Relaxed crystal structures

KAgS (Cmcm), relaxed in r2SCANh:
{"group": "Cmcm", "cell": {"a": 6.381, "b": 8.079, "c": 6.218}, "sites": [["Ag", "4a", 0, 0, 0], ["S", "4c", 0, 0.2215, 0.25], ["K", "4c", 0, 0.631, 0.25]]}

K2AgAuS2 (C2/m), relaxed in r2SCANh:
{"group": "C2/m", "cell": {"a": 8.048, "b": 6.358, "c": 6.306, "beta": 88.31}, "sites": [["Ag", "2a", 0, 0, 0], ["Au", "2c", 0, 0, 0.5], ["S", "4i", 0.2163, 0, 0.2478], ["K", "4i", 0.6312, 0, 0.2584]]}

AgHg4Br5 (Imm2), relaxed in r2SCANh:
{"group": "Imm2", "cell": {"a": 4.456, "b": 27.773, "c": 4.864}, "sites": [["Ag", "2b", 0, 0.5, 0.12], ["Br", "2a", 0, 0, 0.9773], ["Hg", "4d", 0, 0.1016, 1.0503], ["Hg", "4d", 0, 0.1933, -0.0632], ["Br", "4d", 0, 0.2862, -0.0415], ["Br", "4d", 0, 0.4127, 0.9375]]}

Na2AgAuS2 (C2/m), relaxed in r2SCANh:
{"group": "C2/m", "cell": {"a": 7.364, "b": 5.63, "c": 6.256, "beta": 87.33}, "sites": [["Ag", "2a", 0, 0, 0], ["Au", "2c", 0, 0, 0.5], ["S", "4i", 0.2399, 0, 0.2446], ["Na", "4i", 0.6376, 0, 0.265]]}

Li2AgAuS2 (C2/m), relaxed in r2SCANh:
{"group": "C2/m", "cell": {"a": 6.834, "b": 4.393, "c": 8.117, "beta": 73.44}, "sites": [["Ag", "2a", 0, 0, 0], ["Au", "2c", 0, 0, 0.5], ["S", "4i", 0.1922, 0, 0.2147], ["Li", "4i", 0.5321, 0, 0.2499]]}

K2AgAuS2 (C2/m), relaxed in r2SCANh:
{"group": "C2/m", "cell": {"a": 7.336, "b": 9.144, "c": 5.408, "beta": 94.46}, "sites": [["Ag", "2c", 0, 0, 0.5], ["Au", "2d", 0, 0.5, 0.5], ["S", "4i", 0.2394, 0, 0.2323], ["K", "4g", 0, 0.2645, 0]]}

K2AgAuTe2 (C2/m), relaxed in r2SCAN:
{"group": "C2/m", "cell": {"a": 8.525, "b": 10.49, "c": 5.14, "beta": 98.28}, "sites": [["Ag", "2c", 0, 0, 0.5], ["Au", "2d", 0, 0.5, 0.5], ["Te", "4i", 0.228, 0, 0.1983], ["K", "4g", 0, 0.2759, 0]]}

Na2AgAuSe2 (C2/m), relaxed in r2SCAN:
{"group": "C2/m", "cell": {"a": 7.171, "b": 8.346, "c": 5.354, "beta": 94.07}, "sites": [["Ag", "2c", 0, 0, 0.5], ["Au", "2d", 0, 0.5, 0.5], ["Se", "4i", 0.2385, 0, 0.1856], ["Na", "4g", 0, 0.2672, 0]]}

Na3AgAu2Se3 (C2/m), relaxed in r2SCANh:
{"group": "C2/m", "cell": {"a": 7.187, "b": 25.18, "c": 5.288, "beta": 92.98}, "sites": [["Ag", "4h", 0, 0.333, 0.5], ["Au", "2c", 0, 0, 0.5], ["Au", "2d", 0, 0.5, 0.5], ["Au", "4h", 0, 0.1669, 0.5], ["Se", "4i", 0.2395, 0, 0.1918], ["Se", "8j", 0.2425, 0.3332, 0.184], ["Na", "4g", 0, 0.0875, 0], ["Na", "4g", 0, 0.2455, 0], ["Na", "4g", 0, 0.4202, 0]]}

Li3AgAu2Te3 (C2/m), relaxed in r2SCAN:
{"group": "C2/m", "cell": {"a": 6.738, "b": 21.961, "c": 6.333, "beta": 90.98}, "sites": [["Ag", "4h", 0, 0.2694, 0.5], ["Au", "2c", 0, 0, 0.5], ["Au", "2d", 0, 0.5, 0.5], ["Au", "4h", 0, 0.1425, 0.5], ["Te", "4i", 0.2449, 0, 0.1872], ["Te", "8j", 0.2293, 0.3324, 0.2133], ["Li", "4g", 0, 0.0927, 0], ["Li", "4g", 0, 0.2394, 0], ["Li", "4g", 0, 0.416, 0]]}

Na2LiAgAu2Se3 (C2/m), relaxed in r2SCANh:
{"group": "C2/m", "cell": {"a": 6.941, "b": 23.893, "c": 5.472, "beta": 92.62}, "sites": [["Ag", "4h", 0, 0.3418, 0.5], ["Au", "2c", 0, 0, 0.5], ["Au", "2d", 0, 0.5, 0.5], ["Au", "4h", 0, 0.161, 0.5], ["Se", "4i", 0.2334, 0, 0.1892], ["Se", "8j", 0.2477, 0.3381, 0.1816], ["Li", "4g", 0, 0.0865, 0], ["Na", "4g", 0, 0.2467, 0], ["Na", "4g", 0, 0.4232, 0]]}

KNa2AgAu2Se3 (C2/m), relaxed in r2SCANh:
{"group": "C2/m", "cell": {"a": 7.383, "b": 26.565, "c": 5.236, "beta": 93.34}, "sites": [["Ag", "4h", 0, 0.3476, 0.5], ["Au", "2c", 0, 0, 0.5], ["Au", "2d", 0, 0.5, 0.5], ["Au", "4h", 0, 0.1545, 0.5], ["Se", "4i", 0.2387, 0, 0.1982], ["Se", "8j", 0.2413, 0.3439, 0.1922], ["Na", "4g", 0, 0.0824, 0], ["K", "4g", 0, 0.2456, 0], ["Na", "4g", 0, 0.4257, 0]]}

Na3AgAu2Se3 (Pnma), relaxed in r2SCANh:
{"group": "Pnma", "cell": {"a": 9.688, "b": 17.249, "c": 5.605}, "sites": [["Ag", "4a", 0, 0, 0], ["Au", "8d", -0.0138, 0.1647, -0.0057], ["Se", "8d", 0.3624, 0.0817, 0.7895], ["Se", "4c", 0.3889, 0.75, 0.7722], ["Na", "8d", 0.1321, 0.0869, 0.465], ["Na", "4c", 0.1518, 0.75, 0.4611]]}

Na3AgAu2Se3 (P21/m), relaxed in r2SCANh:
{"group": "P2_1/m", "cell": {"a": 5.698, "b": 17.457, "c": 5.842, "beta": 112.46}, "sites": [["Ag", "2a", 0, 0, 0], ["Au", "4f", 1.0013, 0.1646, 0.9881], ["Se", "4f", 0.7906, 0.0833, 0.6278], ["Se", "2e", 0.7918, 0.75, 0.6606], ["Na", "4f", 0.2572, 0.0862, 0.5418], ["Na", "2e", 0.2518, 0.75, 0.5565]]}

Na2AgAuS2 (C2/m), relaxed in r2SCANh:
{"group": "C2/m", "cell": {"a": 10.882, "b": 5.36, "c": 5.676, "beta": 88.26}, "sites": [["Ag", "2a", 0, 0, 0], ["Au", "2c", 0, 0, 0.5], ["S", "4i", 0.173, 0, 0.2492], ["Na", "4i", 0.7293, 0, 0.2652]]}

Na3Ag2AuS3 (Cmcm), relaxed in r2SCAN:
{"group": "Cmcm", "cell": {"a": 5.346, "b": 11.061, "c": 16.892}, "sites": [["Na", "4c", 0, 0.2641, 0.25], ["Na", "8f", 0, 0.2701, 0.5813], ["Au", "4a", 0, 0, 0], ["Ag", "8f", 0, 0.995, 0.1675], ["S", "4c", 0, 0.8209, 0.25], ["S", "8f", 0, 0.1681, 0.083]]}

Na3Ag2AuS3 (Cmcm), relaxed in r2SCANh:
{"group": "Cmcm", "cell": {"a": 5.326, "b": 11.102, "c": 16.924}, "sites": [["Na", "4c", 0, 0.2634, 0.25], ["Na", "8f", 0, 0.2697, 0.5812], ["Au", "4a", 0, 0, 0], ["Ag", "8f", 0, 0.9948, 0.1675], ["S", "4c", 0, 0.8218, 0.25], ["S", "8f", 0, 0.1669, 0.0829]]}

Na3Ag2AuS3 (Pnma), relaxed in r2SCANh:
{"group": "Pnma", "cell": {"a": 9.273, "b": 16.808, "c": 5.531}, "sites": [["Au", "4a", 0, 0, 0], ["Ag", "8d", 0.0146, 0.1676, 0.0047], ["S", "8d", 0.3875, 0.0844, 0.7774], ["S", "4c", 0.3607, 0.75, 0.7883], ["Na", "8d", 0.1515, 0.0796, 0.4706], ["Na", "4c", 0.1293, 0.75, 0.4726]]}

Na3Ag2AuS3 (Fddd), relaxed in r2SCANh:
{"group": "Fddd", "origin": 2, "cell": {"a": 12.291, "b": 28.924, "c": 9.328}, "sites": [["Au", "16c", 0, 0, 0], ["Ag", "32h", 0.0036, 0.3317, 0.0048], ["S", "16g", 0.125, 0.125, 0.8898], ["S", "32h", 0.1296, 0.4587, 0.8933], ["Na", "16e", 0.2622, 0.125, 0.125], ["Na", "32h", 0.2696, 0.4586, 0.1242]]}

K2AgAuS2 (P21/c), relaxed in r2SCANh:
{"group": "P2_1/n", "cell": {"a": 6.089, "b": 10.607, "c": 5.838, "beta": 91.31}, "sites": [["Ag", "2a", 0, 0, 0], ["Au", "2d", 0, 0, 0.5], ["S", "4e", 0.7507, 0.9009, 0.252], ["K", "4e", 0.466, 0.1525, 0.2545]]}

K2AgAuS2 (C2/m), relaxed in r2SCANh:
{"group": "C2/m", "cell": {"a": 10.866, "b": 6.285, "c": 5.866, "beta": 87.93}, "sites": [["Ag", "2a", 0, 0, 0], ["Au", "2c", 0, 0, 0.5], ["S", "4i", 0.1688, 0, 0.2461], ["K", "4i", 0.6986, 0, 0.2647]]}
